Relaxed structures: P4/mmm MnGa(110) on Fm-3m CaO(100)

2 cells of MnGa(110) on 5 of CaO(100), with [1-10] along [01-3]; the film is strained by +4.1% and −3.1% in the plane and −0.5% along its normal. The learned potential PET-MAD placed the film on the substrate, for up to three pairs of terminations. DFT then relaxed up to 6 Å on each side of the interface, with the rest of the substrate held and the rest of the film rigid, and the same atoms of each slab alone.

The interface (40 Ca, 24 Ga, 24 Mn and 40 O atoms), relaxed in r2SCAN+rVV10:
128
Lattice="3.3892 6.7783 0 -6.7783 3.3892 0 0 0 43.2" pbc="T T F"
Ca -1.694 1.692 6.91
O -3.39 3.386 6.94
O -0.001 3.386 6.94
Ca -5.083 5.081 6.91
Ca -1.694 5.081 6.91
Ca 1.696 5.081 6.91
O -3.39 6.775 6.94
O -0.001 6.775 6.94
O 3.389 6.775 6.94
Ca -1.694 8.47 6.91
O -1.695 1.694 9.285
Ca -6.778 3.388 9.275
Ca -3.389 3.388 9.275
Ca 0.001 3.388 9.275
O -5.085 5.084 9.285
O -1.695 5.084 9.285
O 1.694 5.084 9.285
Ca -3.389 6.777 9.275
Ca 0.001 6.777 9.275
O -1.695 8.473 9.285
O 0 0 11.667
Ca -1.695 1.695 11.667
O -3.389 3.389 11.667
O 0 3.389 11.667
Ca -5.084 5.084 11.667
Ca -1.695 5.084 11.667
Ca 1.695 5.084 11.667
O -3.389 6.778 11.667
O 0 6.778 11.667
Ca -1.695 8.473 11.667
Ca 0 0 14.064
O -1.695 1.695 14.064
Ca -3.389 3.389 14.064
Ca 0 3.389 14.064
O -5.084 5.084 14.064
O -1.695 5.084 14.064
O 1.695 5.084 14.064
Ca -3.389 6.778 14.064
Ca 0 6.778 14.064
O -1.695 8.473 14.064
O 0 0 16.46
Ca -1.695 1.695 16.46
O -3.389 3.389 16.46
O 0 3.389 16.46
Ca -5.084 5.084 16.46
Ca -1.695 5.084 16.46
Ca 1.695 5.084 16.46
O -3.389 6.778 16.46
O 0 6.778 16.46
Ca -1.695 8.473 16.46
Ca 0 0 18.857
O -1.695 1.695 18.857
Ca -3.389 3.389 18.857
Ca 0 3.389 18.857
O -5.084 5.084 18.857
O -1.695 5.084 18.857
O 1.695 5.084 18.857
Ca -3.389 6.778 18.857
Ca 0 6.778 18.857
O -1.695 8.473 18.857
Ca -1.694 1.696 21.222
O -6.765 3.393 21.244
O -3.402 3.387 21.243
O -0.003 3.405 21.242
Ca -5.084 5.098 21.236
Ca -1.708 5.085 21.236
Ca 1.71 5.085 21.237
O -3.389 6.78 21.242
O 0.006 6.765 21.241
Ca -1.693 8.46 21.236
O -1.693 1.696 23.528
Ca -6.746 3.429 23.594
Ca -3.418 3.353 23.594
Ca -0.039 3.42 23.591
O -1.744 5.04 23.577
O -5.134 5.139 23.576
O 1.75 5.132 23.588
Ca -3.387 6.779 23.64
Ca 0.041 6.752 23.59
O -1.643 8.421 23.574
Ga -1.704 1.681 26.45
Mn 0.903 2.498 26.518
Mn -2.508 4.295 26.52
Mn 2.483 5.84 26.502
Mn -0.918 7.64 26.521
Ga -5.093 3.375 26.62
Ga -0.012 5.069 26.622
Ga -3.397 6.764 26.739
Mn -0.039 0.842 28.519
Mn -3.369 2.516 28.523
Ga -0.857 3.366 28.512
Ga -4.251 5.056 28.548
Ga 0.84 6.771 28.511
Ga -2.547 8.473 28.547
Mn 1.661 4.234 28.582
Mn -1.679 5.907 28.585
Ga -1.704 1.68 30.489
Mn 0.836 2.518 30.52
Ga -5.093 3.375 30.489
Mn -2.56 4.213 30.52
Ga -0.009 5.069 30.498
Mn 2.542 5.926 30.52
Ga -3.398 6.764 30.494
Mn -0.855 7.62 30.521
Mn -0.009 0.833 32.446
Mn -3.398 2.528 32.446
Ga -0.856 3.375 32.446
Mn 1.685 4.222 32.446
Ga -4.246 5.069 32.446
Mn -1.704 5.917 32.446
Ga 0.838 6.764 32.446
Ga -2.551 8.459 32.446
Ga -1.704 1.68 34.391
Mn 0.838 2.528 34.391
Ga -5.093 3.375 34.391
Mn -2.551 4.222 34.391
Ga -0.009 5.069 34.391
Mn 2.533 5.917 34.391
Ga -3.398 6.764 34.391
Mn -0.856 7.611 34.391
Mn -0.009 0.833 36.337
Mn -3.398 2.528 36.337
Ga -0.856 3.375 36.337
Mn 1.685 4.222 36.337
Ga -4.246 5.069 36.337
Mn -1.704 5.917 36.337
Ga 0.838 6.764 36.337
Ga -2.551 8.459 36.337

The strained slab of P4/mmm MnGa(110) alone (24 Ga and 24 Mn atoms), relaxed in r2SCAN+rVV10:
48
Lattice="3.3892 6.7783 0 -6.7783 3.3892 0 0 0 23.04" pbc="T T F"
Ga -1.703 1.679 6.633
Mn 0.839 2.526 6.582
Ga -5.092 3.374 6.633
Mn -2.55 4.221 6.582
Ga -0.008 5.068 6.633
Mn 2.534 5.915 6.582
Ga -3.397 6.763 6.633
Mn -0.855 7.61 6.582
Mn -0.008 0.832 8.607
Mn -3.397 2.526 8.607
Ga -0.856 3.373 8.583
Mn 1.687 4.221 8.607
Ga -4.245 5.068 8.583
Mn -1.703 5.915 8.607
Ga 0.839 6.763 8.583
Ga -2.55 8.457 8.583
Ga -1.703 1.679 10.545
Ga -5.092 3.374 10.545
Ga -0.008 5.068 10.545
Ga -3.397 6.763 10.545
Mn 0.839 2.526 10.575
Mn -2.55 4.221 10.575
Mn 2.534 5.915 10.575
Mn -0.855 7.61 10.575
Mn -0.008 0.832 12.493
Mn -3.397 2.526 12.493
Ga -0.856 3.373 12.493
Mn 1.686 4.221 12.493
Ga -4.245 5.068 12.493
Mn -1.703 5.915 12.493
Ga 0.839 6.763 12.493
Ga -2.55 8.457 12.493
Ga -1.703 1.679 14.439
Mn 0.839 2.526 14.439
Ga -5.092 3.374 14.439
Mn -2.55 4.221 14.439
Ga -0.008 5.068 14.439
Mn 2.534 5.915 14.439
Ga -3.397 6.763 14.439
Mn -0.855 7.61 14.439
Mn -0.008 0.832 16.385
Mn -3.397 2.526 16.385
Ga -0.856 3.373 16.385
Mn 1.686 4.221 16.385
Ga -4.245 5.068 16.385
Mn -1.703 5.915 16.385
Ga 0.839 6.763 16.385
Ga -2.55 8.457 16.385
